Relaxed point defects in Ba4Hf3O10 (I4/mmm)

Each is one defect in a periodic cell, named by the atoms that it adds and removes. Nearby atoms may have rearranged, and its site needn't be the most stable one. Unless it was free, the lattice is the bulk crystal's, which may come from another functional.

Hf in place of one O atom (Ba20Hf16O49, charge -3, atomic moments summing to 0.7 μB), loosely relaxed in r2SCAN:
85
Lattice="8.3505 4.1752 0 4.1752 -8.3505 0 2.0876 2.0876 -15.0816" pbc="T T T"
Hf 6.268 -6.257 -15.068
O 6.269 -4.166 -15.076
Hf 10.449 -2.091 -15.077
Hf 6.27 2.092 -15.078
O 6.221 -6.248 -13.056
O 10.442 2.005 -13.056
Ba 8.372 -4.164 -12.995
O 10.437 -2.103 -13.026
O 6.303 -2.021 -13.042
Ba 4.186 -0.002 -13.009
Ba 8.389 -0.011 -13.003
Ba 12.556 -0.005 -12.969
O 6.26 2.093 -13.023
Ba 8.366 4.184 -12.975
O 10.531 4.125 -11.171
O 6.371 -4.109 -11.092
O 12.535 -2.092 -11.054
O 4.218 -2.047 -11.004
O 8.407 -2.05 -10.957
O 6.307 0.006 -11.01
O 10.492 0.001 -10.963
O 8.361 2.034 -11.011
O 4.206 2.089 -10.97
Hf 10.45 2.108 -10.964
Hf 6.292 -6.265 -10.928
O 10.465 -4.196 -10.918
Hf 6.32 -2.079 -10.939
Hf 10.525 -2.082 -10.867
Hf 6.248 2.062 -10.919
Ba 8.389 -0.028 -8.959
Ba 8.346 -4.157 -8.949
O 6.426 -2.027 -8.871
Ba 4.151 -0.014 -8.916
O 10.37 2.11 -8.911
Ba 4.167 -3.635 -8.754
O 10.575 -2.052 -8.837
O 6.16 1.931 -8.848
Hf 13.13 -2.101 -8.75
Ba 8.217 3.657 -8.727
O 8.426 -4.156 -6.229
Ba 6.249 -2.086 -6.167
Ba 10.577 -2.086 -6.21
O 4.21 -0.041 -6.198
O 8.355 0.004 -6.237
Ba 10.433 2.147 -6.16
Ba 6.233 -6.251 -6.088
O 4.089 -3.911 -6.117
Ba 6.233 2.043 -6.133
O 8.185 3.94 -6.104
O 4.177 -6.26 -4.183
Hf 8.358 -4.157 -4.187
Hf 4.166 -4.144 -4.15
Hf 4.171 0 -4.16
Hf 8.363 -0.012 -4.186
O 6.26 -4.136 -4.136
O 8.326 -2.088 -4.113
O 2.076 -0.034 -4.131
O 6.261 0.004 -4.133
O 10.429 -0.003 -4.088
O 4.162 2.095 -4.138
Hf 8.329 4.151 -4.139
O 10.422 -4.172 -4.035
O 4.174 -2.056 -3.998
O 8.342 2.055 -4.029
Ba 6.269 -6.251 -2.071
O 4.176 -4.203 -2.053
O 8.32 -4.19 -2.073
Ba 2.08 -2.085 -2.058
Ba 6.278 -2.089 -2.068
Ba 10.437 -2.089 -2.062
O 8.343 -0.041 -2.071
O 4.172 0.065 -2.06
Ba 6.259 2.084 -2.056
O 8.366 4.201 -2.049
O 2.096 -4.165 -0.009
Hf 4.187 -4.171 0.001
O 6.269 -4.178 -0.017
O 10.439 -4.18 -0.035
O 4.189 -2.077 -0.05
O 8.366 -2.099 -0.029
O 2.095 0.002 -0.005
O 6.268 -0.002 -0.011
Hf 8.357 -0.009 -0.013
O 4.183 2.088 0
O 8.355 2.08 -0.014

Hf in place of one Ba atom (Ba19Hf16O50, charge +2), relaxed in r2SCAN:
85
Lattice="8.3505 4.1752 0 4.1752 -8.3505 0 2.0876 2.0876 -15.0816" pbc="T T T"
O 10.425 0.01 -15.079
O 8.349 2.106 -15.08
O 12.534 -2.084 -15.018
O 6.263 -0.004 -15.018
O 6.286 -6.248 -12.973
Ba 8.378 -4.148 -13.035
O 6.276 -2.136 -12.999
O 10.443 -2.096 -12.998
Ba 4.194 -0.022 -13.031
Ba 8.355 0.003 -13.012
Ba 12.503 0.03 -13.032
O 6.224 2.11 -12.998
O 10.438 2.116 -13.002
Ba 8.326 4.149 -13.031
Hf 6.266 -6.259 -10.995
O 10.439 -4.172 -10.918
O 4.176 -2.083 -10.93
Hf 6.261 -2.08 -10.882
O 8.35 -2.097 -10.898
Hf 10.432 -2.089 -10.882
O 6.251 0.003 -10.914
O 10.453 0.001 -10.909
Hf 6.269 2.093 -10.883
O 8.351 2.101 -10.91
Hf 10.442 2.084 -10.887
O 6.262 -4.202 -10.803
O 12.556 -2.088 -10.822
O 4.148 2.093 -10.804
O 10.441 4.207 -10.816
Ba 8.349 0.002 -8.953
Ba 4.189 -4.175 -8.94
Ba 8.353 -4.185 -8.939
Ba 4.163 0.001 -8.941
Ba 8.351 4.193 -8.942
O 6.212 -2.058 -8.814
O 10.421 -2.128 -8.813
O 6.292 2.132 -8.814
O 10.483 2.066 -8.818
O 6.264 -6.261 -8.438
Hf 6.266 -6.258 -6.49
O 8.349 -0.005 -6.325
O 4.753 -4.76 -6.21
O 7.771 -4.754 -6.21
O 3.598 0.583 -6.209
O 8.934 4.755 -6.208
Ba 6.352 -2.227 -6.141
Ba 10.582 -1.994 -6.143
Ba 6.116 2 -6.143
Ba 10.354 2.233 -6.144
O 10.44 -4.173 -4.544
O 4.176 -2.088 -4.54
O 8.305 2.133 -4.351
O 8.397 -2.129 -4.341
O 6.218 -0.045 -4.341
Hf 8.349 0.004 -4.296
O 10.482 0.05 -4.343
Hf 4.251 -4.202 -4.151
Hf 8.324 -4.246 -4.153
Hf 4.101 0.029 -4.152
Hf 8.382 4.253 -4.164
O 4.096 -6.24 -3.922
O 6.288 -4.09 -3.925
O 2.064 -0.083 -3.924
O 4.255 2.066 -3.922
O 8.348 0.006 -2.156
O 8.492 -4.117 -2.107
O 4.126 -4.042 -2.108
Ba 2.067 -2.114 -2.07
Ba 6.292 -2.065 -2.063
Ba 10.414 -2.051 -2.07
O 4.225 -0.136 -2.106
Ba 6.278 2.056 -2.069
O 8.216 4.119 -2.108
Ba 6.27 -6.257 -2.028
O 4.178 -6.263 -0.054
O 2.076 0.001 -0.051
Hf 4.18 -4.168 -0.001
O 6.274 -4.176 -0.045
Hf 8.371 -4.169 -0.002
Hf 12.512 -4.174 -0.041
Hf 4.169 -0.016 -0.002
Hf 8.347 0.009 -0.005
O 10.435 -0.013 -0.003
O 4.177 2.084 -0.049
O 8.365 2.093 -0.001
